Relaxed point defects in HfSn2O6 (P42/mnm)

Each is one defect in a periodic cell, named by the atoms that it adds and removes. Nearby atoms may have rearranged, and its site needn't be the most stable one. Unless it was free, the lattice is the bulk crystal's, which may come from another functional.

Hf in place of one O atom (Hf9O47Sn16, charge +6), loosely relaxed in r2SCAN:
72
Lattice="9.582 0 0 0 9.582 0 0 0 9.6275" pbc="T T T"
O 1.505 1.545 0.11
O 8.127 3.24 0.101
O 1.475 6.171 0.051
O 8.134 8.224 0.076
Sn 2.739 2.563 1.41
Sn 6.935 2.362 1.513
O 8.587 5.738 1.504
O 3.894 0.947 1.604
O 5.546 3.791 1.587
O 3.854 5.686 1.615
Sn 2.494 7.187 1.565
Sn 7.073 7.168 1.552
O 5.696 8.644 1.615
O 1.053 8.677 1.569
O 0.852 3.697 1.794
O 8.913 1.024 1.852
O 6.301 1.408 3.178
Hf 0.007 2.44 3.17
O 3.243 3.277 3.191
O 7.989 3.445 3.206
Sn 4.784 4.816 3.205
Sn 9.464 5.274 3.203
O 6.26 6.195 3.216
O 1.441 6.44 3.207
O 8.085 7.867 3.204
O 3.353 8.109 3.214
Sn 0.005 9.055 3.201
Sn 4.779 9.553 3.206
O 8.889 1.059 4.568
O 0.855 3.668 4.605
O 3.895 0.988 4.803
O 5.555 3.744 4.823
O 3.868 5.656 4.831
O 1.041 8.698 4.837
O 5.684 8.667 4.825
Hf 6.938 2.326 4.91
O 8.609 5.735 4.903
Hf 2.519 7.179 4.874
Hf 7.045 7.179 4.891
Hf 2.736 2.592 5.035
O 1.535 1.516 6.31
O 8.091 3.284 6.325
O 8.152 8.215 6.343
Sn 0.073 0.05 6.399
Sn 9.546 4.743 6.416
O 1.454 6.172 6.368
O 6.25 1.385 6.479
Sn 4.869 4.852 6.48
O 6.314 6.249 6.482
O 3.299 8.122 6.456
Sn 4.748 9.545 6.456
O 3.392 3.439 6.596
O 3.821 0.93 8.038
O 8.758 1.009 7.984
Sn 2.339 2.344 8.034
Sn 7.234 2.399 8.032
O 0.856 3.77 7.984
O 5.805 3.87 8.048
O 8.672 5.726 8.042
O 3.882 5.798 7.996
Sn 2.328 7.126 8.03
Sn 7.305 7.282 8.033
O 5.748 8.62 7.999
O 0.947 8.67 8.035
O 3.319 3.48 9.436
Hf 4.828 4.909 9.549
Hf 0.052 0.043 9.591
O 6.299 1.352 9.556
Hf 9.571 4.754 9.579
O 6.288 6.301 9.559
O 3.323 8.078 9.581
Hf 4.787 9.489 9.569

Hf in place of one O atom (Hf9O47Sn16, charge +3, atomic moments summing to 0.8 μB), loosely relaxed in r2SCAN:
72
Lattice="9.582 0 0 0 9.582 0 0 0 9.6275" pbc="T T T"
O 1.469 1.477 0.024
O 8.055 3.347 0.011
O 3.275 3.386 0.026
O 8.026 8.258 0.011
O 0.933 8.435 1.316
Sn 6.993 2.391 1.518
O 8.634 5.799 1.498
Sn 2.479 7.131 1.528
O 3.961 0.924 1.572
O 8.721 1.179 1.635
Sn 2.544 2.358 1.615
O 5.672 3.88 1.586
Sn 7.161 7.217 1.576
O 5.69 8.608 1.636
O 3.932 5.763 1.651
O 0.702 3.747 1.798
O 6.237 1.449 3.184
Hf 0.03 2.178 3.187
O 3.398 3.388 3.221
O 7.998 3.408 3.225
Sn 4.874 4.843 3.218
Sn 9.466 5.114 3.18
O 6.348 6.244 3.234
O 1.424 6.393 3.191
O 8.243 8.04 3.188
O 3.195 8.2 3.203
Sn 0.443 9.055 3.179
Sn 4.767 9.552 3.2
O 0.846 3.643 4.588
O 3.885 0.976 4.801
O 8.75 1.197 4.782
O 3.918 5.722 4.82
Hf 7.217 7.29 4.841
O 5.686 8.652 4.799
Hf 6.977 2.346 4.886
O 5.626 3.824 4.855
O 8.682 5.764 4.882
Hf 2.474 7.125 4.884
Hf 2.709 2.591 4.955
O 0.905 8.447 5.047
O 1.559 1.505 6.331
Sn 0.039 0.092 6.405
O 8.028 3.377 6.378
Sn 9.552 4.726 6.415
O 1.522 6.077 6.398
O 6.347 6.275 6.41
O 3.31 8.106 6.438
O 8.1 8.254 6.415
Sn 4.751 9.543 6.434
O 6.213 1.417 6.465
Sn 4.879 4.89 6.466
O 3.378 3.444 6.55
O 3.845 0.927 8.032
O 8.704 1.03 7.973
Sn 7.187 2.422 8.021
O 0.865 3.757 7.988
O 5.728 3.868 8.049
O 3.886 5.792 8.005
O 8.705 5.755 8.041
Sn 2.321 7.152 8.025
Sn 7.247 7.227 8.029
O 5.72 8.609 7.977
O 0.903 8.654 8.028
Sn 2.387 2.369 8.065
Hf 9.551 0.059 9.595
O 6.266 1.397 9.556
Hf 9.578 4.726 9.598
Hf 4.773 4.858 9.595
O 1.569 6.066 9.626
O 6.266 6.283 9.602
O 3.348 8.07 9.572
Hf 4.813 9.494 9.577

Hf in place of one O atom (Hf9O47Sn16, charge +1, atomic moments summing to 0.7 μB), loosely relaxed in r2SCAN:
72
Lattice="9.582 0 0 0 9.582 0 0 0 9.6275" pbc="T T T"
O 8 8.253 0
O 3.264 3.346 0.062
O 0.914 8.407 1.301
O 4.027 0.912 1.546
Sn 7.056 2.41 1.538
O 8.618 5.838 1.501
Sn 2.47 7.134 1.532
O 8.722 1.197 1.588
Sn 2.489 2.228 1.638
O 5.715 3.896 1.585
Sn 7.147 7.211 1.57
O 5.696 8.598 1.631
O 3.935 5.776 1.651
O 0.64 3.842 1.785
O 6.246 1.455 3.192
Hf 0.141 2.16 3.207
O 3.464 3.417 3.245
O 8.023 3.41 3.235
Sn 4.88 4.839 3.229
Sn 9.436 5.105 3.192
O 6.333 6.247 3.231
O 1.411 6.397 3.195
O 8.2 8.031 3.2
O 3.213 8.196 3.199
Sn 0.412 9.043 3.2
Sn 4.786 9.56 3.19
O 0.839 3.764 4.634
O 3.887 0.952 4.784
O 8.738 1.2 4.838
O 3.934 5.753 4.829
O 5.683 8.648 4.793
Hf 7.041 2.372 4.863
Hf 2.648 2.547 4.856
O 5.697 3.875 4.871
O 8.663 5.783 4.898
Hf 2.466 7.129 4.88
Hf 7.204 7.279 4.853
O 0.88 8.39 5.085
Sn 0.041 0.095 6.411
O 6.218 1.436 6.437
O 1.559 1.486 6.374
O 8.035 3.398 6.41
Sn 9.569 4.737 6.419
O 1.547 6.075 6.412
O 6.314 6.263 6.421
O 3.318 8.116 6.437
O 8.078 8.251 6.415
Sn 4.761 9.561 6.418
O 3.336 3.432 6.514
Sn 4.841 4.858 6.464
O 3.89 0.939 8.021
O 8.669 1.007 7.978
Sn 2.405 2.383 8.04
Sn 7.18 2.42 8.016
O 0.868 3.78 8.006
O 3.876 5.778 8.019
O 8.714 5.776 8.039
Sn 2.325 7.164 8.024
Sn 7.235 7.208 8.026
O 0.873 8.613 8.021
O 5.727 8.611 7.957
O 5.693 3.844 8.052
O 1.484 1.398 9.522
Hf 9.546 0.061 9.608
O 6.281 1.413 9.573
O 8.044 3.381 9.606
Hf 0.007 4.727 9.624
Hf 4.744 4.819 9.616
O 1.584 6.07 9.62
O 6.241 6.271 9.596
O 3.353 8.083 9.574
Hf 4.834 9.506 9.563

Hf in place of one O atom (Hf9O47Sn16, charge +5, atomic moments summing to 0.7 μB), loosely relaxed in r2SCAN:
72
Lattice="9.582 0 0 0 9.582 0 0 0 9.6275" pbc="T T T"
O 1.498 6.161 0.043
O 1.458 1.518 0.059
O 8.136 3.249 0.072
O 8.09 8.223 0.054
Sn 2.61 2.405 1.541
Sn 6.975 2.38 1.529
O 8.574 5.769 1.459
Sn 7.063 7.157 1.54
O 1.008 8.63 1.517
O 3.957 0.933 1.586
O 5.623 3.839 1.589
O 3.897 5.743 1.623
Sn 2.492 7.192 1.559
O 5.696 8.623 1.618
O 8.882 1.056 1.838
O 0.763 3.784 1.821
O 6.299 1.411 3.18
Hf 0.049 2.439 3.209
O 3.316 3.345 3.199
O 7.977 3.456 3.223
Sn 4.802 4.823 3.207
Sn 9.434 5.284 3.161
O 6.29 6.196 3.223
O 1.448 6.419 3.199
O 8.118 7.891 3.187
O 3.324 8.14 3.21
Sn 0.043 9.103 3.18
Sn 4.792 9.548 3.202
O 8.86 1.072 4.59
O 0.866 3.669 4.638
O 3.925 0.983 4.801
O 5.565 3.759 4.841
O 3.898 5.702 4.834
O 1.004 8.661 4.848
O 5.692 8.654 4.818
Hf 6.948 2.341 4.897
O 8.636 5.746 4.892
Hf 2.506 7.175 4.864
Hf 7.084 7.194 4.883
Hf 2.733 2.565 4.988
O 1.557 1.497 6.331
O 8.085 3.302 6.334
Sn 0.072 0.059 6.393
Sn 9.565 4.735 6.402
O 1.465 6.173 6.37
O 8.15 8.211 6.354
Sn 4.758 9.545 6.448
O 6.256 1.388 6.47
Sn 4.855 4.855 6.481
O 6.32 6.238 6.462
O 3.293 8.132 6.45
O 3.375 3.43 6.572
O 3.854 0.943 8.04
O 8.733 1.005 7.963
Sn 7.222 2.407 8.028
O 0.879 3.78 7.977
O 8.682 5.721 8.033
O 3.858 5.769 8.008
Sn 2.332 7.137 8.028
Sn 7.289 7.249 8.028
O 5.747 8.61 7.984
O 0.924 8.656 8.034
Sn 2.369 2.358 8.054
O 5.762 3.847 8.054
O 6.252 6.28 9.548
Hf 0.009 0.04 9.575
O 6.331 1.35 9.573
O 3.273 3.413 9.59
Hf 0.009 4.743 9.574
Hf 4.781 4.858 9.581
O 3.324 8.097 9.574
Hf 4.813 9.494 9.567

Hf in place of one O atom (Hf9O47Sn16, charge -1, atomic moments summing to 0.7 μB), loosely relaxed in r2SCAN:
72
Lattice="9.582 0 0 0 9.582 0 0 0 9.6275" pbc="T T T"
Hf 0.013 4.706 0.004
O 3.277 3.335 0.071
O 8.643 5.999 1.157
O 0.91 8.419 1.33
O 4.016 0.912 1.531
Sn 7.03 2.345 1.533
Sn 2.48 7.137 1.536
Sn 7.152 7.245 1.539
O 8.731 1.165 1.586
O 5.708 3.869 1.576
O 3.985 5.797 1.65
O 5.674 8.584 1.628
Sn 2.471 2.233 1.654
O 0.62 3.76 1.678
Sn 9.281 5.327 3.139
O 6.19 1.383 3.193
Hf 0.163 2.296 3.197
O 7.898 3.204 3.203
Sn 4.919 4.843 3.23
O 6.384 6.249 3.216
O 1.564 6.375 3.183
O 8.221 8.069 3.18
O 3.209 8.237 3.196
Sn 0.42 9.175 3.201
Sn 4.759 9.541 3.199
O 3.49 3.436 3.273
O 3.876 0.937 4.808
O 8.747 1.173 4.839
O 0.873 3.611 4.796
O 3.971 5.773 4.823
O 5.663 8.634 4.807
Hf 7.04 2.314 4.858
Hf 2.664 2.553 4.871
O 5.721 3.872 4.879
Hf 2.443 7.101 4.87
Hf 7.249 7.298 4.876
O 0.862 8.396 5.056
O 8.642 5.959 5.223
Sn 0.05 0.098 6.42
O 1.618 1.416 6.396
O 8.016 3.358 6.394
Sn 0.002 4.698 6.413
O 1.598 6.051 6.412
O 6.248 6.325 6.43
O 3.296 8.12 6.444
O 8.019 8.367 6.444
Sn 4.752 9.532 6.428
O 6.194 1.409 6.464
O 3.366 3.421 6.532
Sn 4.856 4.867 6.463
O 3.896 0.936 8.035
O 8.711 1.044 7.991
Sn 7.183 2.415 8.009
O 0.882 3.749 7.989
O 8.716 5.75 8.015
O 3.877 5.766 8.02
Sn 2.323 7.146 8.017
Sn 7.264 7.191 8.012
O 0.847 8.577 8.026
O 5.706 8.58 7.968
Sn 2.408 2.368 8.052
O 5.703 3.85 8.051
O 1.521 1.355 9.535
O 6.266 1.394 9.55
Hf 9.544 0.064 9.621
O 8.015 3.361 9.61
Hf 4.752 4.822 9.617
O 1.638 6.047 9.619
O 6.202 6.303 9.574
O 3.333 8.089 9.569
O 7.938 8.345 9.586
Hf 4.83 9.488 9.562

Sn in place of one O atom (Hf8O47Sn17, charge +2), loosely relaxed in r2SCAN:
72
Lattice="9.582 0 0 0 9.582 0 0 0 9.6275" pbc="T T T"
O 1.513 1.446 0.045
O 3.371 8.108 0.006
O 8.181 8.061 0.039
O 8.462 1.044 1.252
Sn 7.128 2.547 1.501
Sn 2.398 7.117 1.547
O 1.069 8.669 1.529
O 4.022 0.98 1.629
Sn 2.514 2.457 1.581
O 0.941 3.807 1.609
O 5.649 3.876 1.636
O 8.661 5.677 1.613
O 3.888 5.764 1.604
Sn 7.166 7.083 1.575
O 5.737 8.584 1.59
Sn 1.587 0.246 3.191
Sn 8.55 0.362 3.205
O 6.542 1.295 3.186
O 8.119 3.29 3.201
O 3.314 3.405 3.213
Sn 0.025 4.76 3.198
Sn 4.768 4.857 3.215
O 1.499 6.234 3.194
O 6.262 6.197 3.228
O 7.981 8.042 3.189
O 3.178 8.305 3.2
Sn 4.912 9.552 3.197
O 3.903 0.973 4.741
O 0.968 3.818 4.796
O 5.594 3.848 4.815
O 3.865 5.744 4.832
O 8.686 5.682 4.799
O 5.744 8.632 4.814
Hf 2.612 2.602 4.948
Hf 7.134 2.553 4.914
Hf 2.354 7.1 4.876
Hf 7.215 7.127 4.856
O 1.083 8.703 4.905
O 8.415 1.001 5.152
O 1.531 1.503 6.341
Sn 0.042 0.031 6.425
O 6.117 1.566 6.432
O 8.073 3.423 6.444
Sn 0.02 4.774 6.425
O 1.472 6.226 6.445
O 6.279 6.26 6.444
O 3.394 8.083 6.4
O 8.2 8.081 6.394
Sn 4.801 9.574 6.406
O 3.372 3.407 6.54
Sn 4.823 4.868 6.46
O 3.815 0.876 8.008
O 8.676 0.96 8.017
Sn 7.176 2.378 8.02
O 0.926 3.802 8.012
O 5.74 3.894 8.015
O 8.701 5.745 8.01
O 3.857 5.77 8.034
Sn 2.425 7.235 8.029
Sn 7.263 7.21 8.031
O 0.979 8.681 7.994
O 5.812 8.683 8.007
Sn 2.374 2.341 8.054
O 6.148 1.567 9.588
O 3.34 3.345 9.596
O 8.05 3.442 9.559
Hf 0.018 4.782 9.602
Hf 4.802 4.808 9.579
O 1.478 6.241 9.586
O 6.275 6.24 9.584
Hf 0.018 9.567 9.614
Hf 4.827 9.57 9.596

Sn in place of one O atom (Hf8O47Sn17, charge +4), loosely relaxed in r2SCAN:
72
Lattice="9.582 0 0 0 9.582 0 0 0 9.6275" pbc="T T T"
O 6.191 1.487 0.034
O 1.53 1.462 0.072
O 8.183 8.122 0.06
O 3.243 8.168 0.051
O 8.658 1.036 1.541
Sn 2.49 2.62 1.496
O 5.728 8.589 1.537
Sn 7.171 2.487 1.569
O 0.917 3.864 1.604
O 5.675 3.866 1.618
O 3.844 5.716 1.592
O 8.634 5.703 1.608
Sn 2.355 7.086 1.565
Sn 7.141 7.081 1.556
O 3.811 0.892 1.747
O 0.963 8.76 1.782
Sn 9.026 0.027 3.202
Sn 2.174 0.32 3.2
O 6.456 1.381 3.199
O 3.298 3.363 3.187
O 8.097 3.356 3.211
Sn 4.783 4.827 3.203
Sn 9.557 4.789 3.203
O 1.452 6.246 3.195
O 6.213 6.245 3.22
O 7.929 8.036 3.196
O 3.302 8.198 3.208
Sn 5.094 9.505 3.203
O 0.938 8.742 4.649
O 3.815 0.918 4.661
O 0.957 3.872 4.801
O 5.635 3.863 4.821
O 3.799 5.678 4.828
O 8.656 5.694 4.819
O 8.651 1.026 4.863
Hf 7.151 2.508 4.858
Hf 2.323 7.052 4.875
Hf 7.164 7.078 4.881
O 5.734 8.613 4.868
Hf 2.555 2.683 4.96
O 1.524 1.498 6.325
Sn 0.038 0.051 6.395
O 6.196 1.465 6.388
O 8.104 3.328 6.439
Sn 9.554 4.768 6.438
O 3.28 8.136 6.363
O 8.176 8.146 6.365
Sn 4.76 9.568 6.407
O 3.379 3.402 6.544
Sn 4.824 4.861 6.465
O 1.411 6.255 6.45
O 6.254 6.282 6.477
O 3.815 0.911 7.994
O 8.671 0.953 8.031
Sn 2.353 2.354 8.035
Sn 7.143 2.359 8.031
O 0.919 3.825 8.025
O 5.742 3.87 8.011
O 3.856 5.795 8.038
O 8.643 5.755 8.004
Sn 2.392 7.224 8.033
Sn 7.256 7.277 8.032
O 0.968 8.711 7.986
O 5.724 8.667 8.034
O 3.38 3.353 9.525
Hf 0.035 0.015 9.596
O 8.079 3.348 9.592
Hf 4.84 4.825 9.581
Hf 9.527 4.801 9.588
O 1.398 6.293 9.598
O 6.283 6.263 9.559
Hf 4.761 9.579 9.596

Sn in place of one O atom (Hf8O47Sn17, charge +6), loosely relaxed in r2SCAN:
72
Lattice="9.582 0 0 0 9.582 0 0 0 9.6275" pbc="T T T"
O 1.547 1.5 0.095
O 6.138 1.497 0.051
O 8.226 8.141 0.084
O 3.222 8.16 0.092
Sn 2.538 2.725 1.422
O 8.664 1.086 1.531
Sn 2.39 6.974 1.541
O 5.735 8.608 1.502
Sn 7.17 2.505 1.561
O 0.92 3.876 1.611
O 5.67 3.857 1.619
O 3.807 5.579 1.582
O 8.615 5.687 1.612
Sn 7.154 7.08 1.554
O 3.647 0.868 1.849
O 0.989 8.949 1.892
Sn 2.342 0.047 3.234
Sn 8.952 0.065 3.186
O 6.482 1.372 3.202
O 3.265 3.293 3.182
O 8.086 3.357 3.215
Sn 4.804 4.798 3.204
Sn 9.532 4.792 3.205
O 1.399 6.298 3.178
O 6.179 6.274 3.222
O 3.435 7.991 3.201
O 7.907 8.046 3.2
Sn 5.184 9.47 3.193
O 3.659 0.891 4.577
O 1 8.87 4.578
O 8.704 1.082 4.844
O 0.967 3.908 4.803
O 5.636 3.868 4.828
O 3.724 5.546 4.83
O 8.642 5.685 4.831
Hf 7.153 2.528 4.871
Hf 2.325 6.944 4.897
Hf 7.171 7.065 4.888
O 5.731 8.634 4.89
Hf 2.581 2.771 5.018
O 1.52 1.547 6.299
O 3.279 8.1 6.323
O 8.203 8.173 6.344
Sn 0.04 0.097 6.397
O 6.156 1.459 6.369
Sn 4.747 9.536 6.425
O 8.104 3.306 6.451
Sn 9.534 4.756 6.456
Sn 4.843 4.883 6.481
O 1.377 6.261 6.475
O 6.237 6.331 6.484
O 3.431 3.404 6.594
O 3.769 0.861 7.977
O 8.659 0.963 8.035
Sn 2.348 2.35 8.028
Sn 7.112 2.346 8.031
O 0.926 3.83 8.038
O 5.784 3.897 7.994
O 8.626 5.757 8.004
Sn 2.375 7.237 8.036
Sn 7.291 7.306 8.036
O 5.731 8.675 8.049
O 0.994 8.768 7.975
O 3.854 5.817 8.052
O 3.468 3.322 9.453
Hf 0.039 0.068 9.58
O 8.06 3.344 9.577
Hf 4.891 4.837 9.551
Hf 9.495 4.793 9.581
O 1.35 6.323 9.594
O 6.291 6.298 9.555
Hf 4.754 9.564 9.567

Sn in place of one O atom (Hf8O47Sn17, charge -2), loosely relaxed in r2SCAN:
72
Lattice="9.582 0 0 0 9.582 0 0 0 9.6275" pbc="T T T"
O 8.583 5.91 1.25
O 1.015 8.483 1.205
O 3.95 0.89 1.505
Sn 7.113 2.351 1.533
O 0.941 3.957 1.509
Sn 2.527 7.149 1.534
Sn 7.1 7.19 1.547
O 8.717 1.076 1.554
Sn 2.385 2.32 1.561
O 5.78 3.89 1.565
O 3.923 5.712 1.649
O 5.682 8.613 1.629
O 6.118 1.431 3.139
O 1.304 6.673 3.137
O 8.033 3 3.224
O 3.465 3.395 3.217
Sn 4.909 4.782 3.22
Sn 9.37 4.995 3.167
O 6.292 6.247 3.237
O 8.115 7.989 3.161
O 3.27 8.125 3.235
Sn 0.402 8.727 3.181
Sn 4.688 9.572 3.191
Sn 0.254 1.822 3.364
O 3.775 0.994 4.782
Hf 6.994 2.211 4.842
O 3.931 5.694 4.818
O 5.701 8.757 4.801
Hf 2.521 2.71 4.865
O 5.753 3.855 4.857
Hf 2.334 6.908 4.937
Hf 7.197 7.3 4.881
O 8.458 0.857 4.968
O 1.341 4.36 4.966
O 8.649 6.004 5.139
O 0.93 8.389 5.145
O 1.476 1.546 6.336
O 8.105 3.323 6.314
Sn 0.015 0.054 6.436
Sn 4.867 4.829 6.45
Sn 9.559 4.812 6.44
O 6.207 6.322 6.409
O 3.342 8.054 6.369
Sn 4.687 9.581 6.392
O 6.105 1.498 6.515
O 3.452 3.338 6.528
O 8.022 8.267 6.494
O 1.513 6.214 6.622
O 5.677 8.631 7.941
O 3.789 0.875 8.022
O 8.648 1.002 7.98
Sn 2.37 2.387 8.003
Sn 7.239 2.458 7.987
O 0.892 3.822 7.974
O 5.79 3.906 8.044
O 3.889 5.741 8.009
O 8.613 5.758 8.016
Sn 7.183 7.209 8.024
O 0.926 8.675 8.021
Sn 2.412 7.258 8.053
O 1.414 1.446 9.466
O 6.27 1.461 9.542
Hf 9.526 0.063 9.605
O 3.351 3.292 9.601
O 8.104 3.343 9.613
Hf 0.049 4.795 9.615
Hf 4.748 4.794 9.601
O 1.638 6.154 9.595
O 6.145 6.318 9.577
O 3.45 8.069 9.597
O 7.941 8.293 9.605
Hf 4.859 9.562 9.572

Sn in place of one O atom (Hf8O47Sn17, charge -4), loosely relaxed in r2SCAN:
72
Lattice="9.582 0 0 0 9.582 0 0 0 9.6275" pbc="T T T"
Hf 4.817 0.054 0.012
Sn 0.426 1.824 0.038
Hf 5.208 4.55 0.013
Hf 9.421 4.707 0.02
O 3.354 8.105 0.006
O 6.173 1.525 0.128
O 7.996 7.975 0.081
O 7.532 3.906 0.276
O 3.886 0.886 1.636
Sn 2.486 2.494 1.605
O 1.094 4.324 1.605
O 3.906 5.681 1.56
Sn 2.466 7.097 1.608
O 5.721 8.635 1.626
O 8.457 0.844 1.72
Sn 7.168 2.397 1.675
O 8.641 5.845 1.682
Sn 7.083 7.138 1.651
O 0.968 8.546 1.725
O 5.638 3.765 1.836
Sn 4.812 0.022 3.221
O 8.205 3.338 3.2
Sn 4.69 4.797 3.248
Sn 0.04 4.872 3.212
O 6.176 6.217 3.229
O 3.424 8.091 3.18
O 8.064 8.103 3.219
Sn 9.527 9.58 3.186
O 6.213 1.485 3.264
O 3.304 3.317 3.266
O 1.548 6.303 3.274
O 1.371 1.427 3.354
O 8.561 0.842 4.822
O 3.803 0.873 4.816
Hf 2.298 2.362 4.825
Hf 7.221 2.437 4.832
O 5.712 3.878 4.795
O 1.008 3.971 4.793
O 3.846 5.72 4.848
O 8.691 5.808 4.759
Hf 7.153 7.171 4.789
Hf 2.46 7.275 4.807
O 0.927 8.611 4.76
O 5.736 8.656 4.798
O 8.224 3.489 6.133
O 1.331 1.454 6.286
O 6.26 1.459 6.318
O 1.545 6.308 6.347
O 8.161 7.957 6.318
Sn 4.84 0.038 6.4
O 3.355 3.302 6.385
Sn 4.804 4.752 6.41
Sn 0.03 4.923 6.382
O 6.191 6.271 6.396
O 3.525 8.048 6.401
Sn 0.008 9.502 6.356
O 1.255 8.554 7.746
O 5.813 3.823 7.876
O 3.932 0.904 7.999
Sn 7.422 2.309 8.032
Sn 2.47 2.499 8.035
O 1.018 4.268 7.989
O 8.57 5.788 7.993
Sn 2.592 7.059 7.988
Sn 7.136 7.211 7.988
O 5.768 8.682 8.017
O 8.61 0.116 8.059
O 3.944 5.615 8.075
Hf 0.216 8.676 9.436
O 3.631 3.333 9.626
O 6.141 6.342 9.61
O 1.262 6.592 9.575

Sn in place of one O atom (Hf8O47Sn17, charge +3, atomic moments summing to 0.8 μB), loosely relaxed in r2SCAN:
72
Lattice="9.582 0 0 0 9.582 0 0 0 9.6275" pbc="T T T"
O 3.346 8.117 0.021
O 1.533 1.443 0.06
O 8.184 8.084 0.051
O 8.545 1.075 1.329
Sn 2.518 2.521 1.534
Sn 7.142 2.563 1.509
Sn 2.381 7.103 1.55
O 0.938 3.815 1.605
O 5.646 3.876 1.637
O 3.868 5.744 1.595
O 8.649 5.672 1.614
Sn 7.164 7.084 1.572
O 5.749 8.609 1.59
O 1.038 8.677 1.599
O 3.921 0.952 1.666
Sn 1.707 0.218 3.213
Sn 8.515 0.333 3.194
O 6.551 1.289 3.189
O 8.12 3.294 3.2
O 3.302 3.372 3.201
Sn 0.017 4.766 3.201
Sn 4.758 4.856 3.208
O 1.49 6.229 3.196
O 6.242 6.223 3.223
O 8.021 8.025 3.191
O 3.201 8.278 3.208
Sn 4.927 9.547 3.203
O 3.874 0.956 4.724
O 0.964 3.829 4.801
O 5.608 3.859 4.804
O 3.842 5.719 4.83
O 8.666 5.668 4.807
O 5.756 8.638 4.817
O 1.023 8.689 4.839
Hf 7.144 2.579 4.915
Hf 2.339 7.079 4.883
Hf 7.2 7.106 4.864
Hf 2.589 2.61 4.955
O 8.532 1.046 5.063
O 1.533 1.49 6.344
Sn 0.047 0.025 6.421
O 6.166 1.525 6.404
Sn 0.013 4.774 6.434
O 3.367 8.095 6.385
O 8.187 8.109 6.382
Sn 4.795 9.571 6.405
O 3.377 3.402 6.533
O 8.084 3.4 6.458
Sn 4.822 4.865 6.459
O 1.456 6.233 6.455
O 6.27 6.27 6.453
O 3.829 0.892 8.002
O 8.678 0.949 8.026
Sn 2.373 2.343 8.047
Sn 7.166 2.359 8.027
O 0.926 3.804 8.019
O 5.741 3.878 8.007
O 3.863 5.777 8.032
O 8.685 5.756 8.007
Sn 2.428 7.23 8.03
Sn 7.26 7.238 8.032
O 0.987 8.686 7.994
O 5.788 8.685 8.019
O 6.168 1.542 9.626
O 3.362 3.354 9.559
O 8.053 3.427 9.555
Hf 4.821 4.819 9.571
Hf 9.581 4.795 9.593
O 1.454 6.259 9.584
O 6.28 6.254 9.579
Hf 0.046 9.559 9.611
Hf 4.804 9.574 9.602

Sn in place of one O atom (Hf8O47Sn17, charge +1, atomic moments summing to 0.8 μB), loosely relaxed in r2SCAN:
72
Lattice="9.582 0 0 0 9.582 0 0 0 9.6275" pbc="T T T"
O 8.174 8.046 0.041
O 3.369 8.124 0.001
O 8.46 1.042 1.238
Sn 7.138 2.552 1.502
O 4.064 0.965 1.637
Sn 2.423 2.416 1.566
O 0.922 3.887 1.575
O 5.664 3.887 1.634
O 8.64 5.693 1.612
O 3.889 5.788 1.599
Sn 7.144 7.076 1.574
Sn 2.403 7.158 1.563
O 5.741 8.572 1.591
O 1.09 8.718 1.566
Sn 8.553 0.346 3.19
O 6.558 1.291 3.18
O 8.12 3.301 3.199
O 3.323 3.419 3.207
Sn 0.025 4.775 3.187
Sn 4.754 4.852 3.216
O 1.503 6.242 3.191
O 6.25 6.193 3.233
O 7.97 8.034 3.189
O 3.2 8.301 3.234
Sn 4.921 9.55 3.203
Sn 1.606 0.315 3.29
O 4.03 1.021 4.771
O 0.963 3.811 4.78
O 5.623 3.859 4.818
O 3.872 5.747 4.844
O 8.695 5.687 4.797
O 5.754 8.621 4.82
Hf 7.137 2.541 4.912
Hf 2.601 2.551 4.898
Hf 2.35 7.103 4.875
Hf 7.212 7.119 4.86
O 0.994 8.598 4.935
O 8.421 0.996 5.146
Sn 0.037 0.019 6.432
O 1.528 1.483 6.358
O 6.151 1.561 6.449
O 8.083 3.421 6.44
Sn 0.033 4.771 6.415
O 6.271 6.248 6.445
O 3.385 8.103 6.399
O 8.166 8.087 6.4
Sn 4.823 9.575 6.417
O 3.366 3.386 6.514
Sn 4.814 4.848 6.458
O 1.501 6.197 6.452
O 3.843 0.888 8.007
O 8.654 0.935 8.018
Sn 2.385 2.354 8.028
Sn 7.191 2.383 8.023
O 0.929 3.827 8.011
O 5.731 3.885 8.02
O 3.854 5.763 8.036
O 8.696 5.758 7.984
Sn 2.43 7.235 8.027
Sn 7.246 7.206 8.032
O 0.953 8.641 7.995
O 5.807 8.675 8.018
Hf 4.819 0.014 9.609
O 1.475 1.426 9.551
O 6.16 1.577 9.589
O 3.324 3.331 9.608
O 8.058 3.453 9.556
Hf 0.018 4.814 9.591
Hf 4.778 4.789 9.591
O 6.265 6.222 9.578
O 1.475 6.275 9.599
Hf 0.03 9.554 9.617
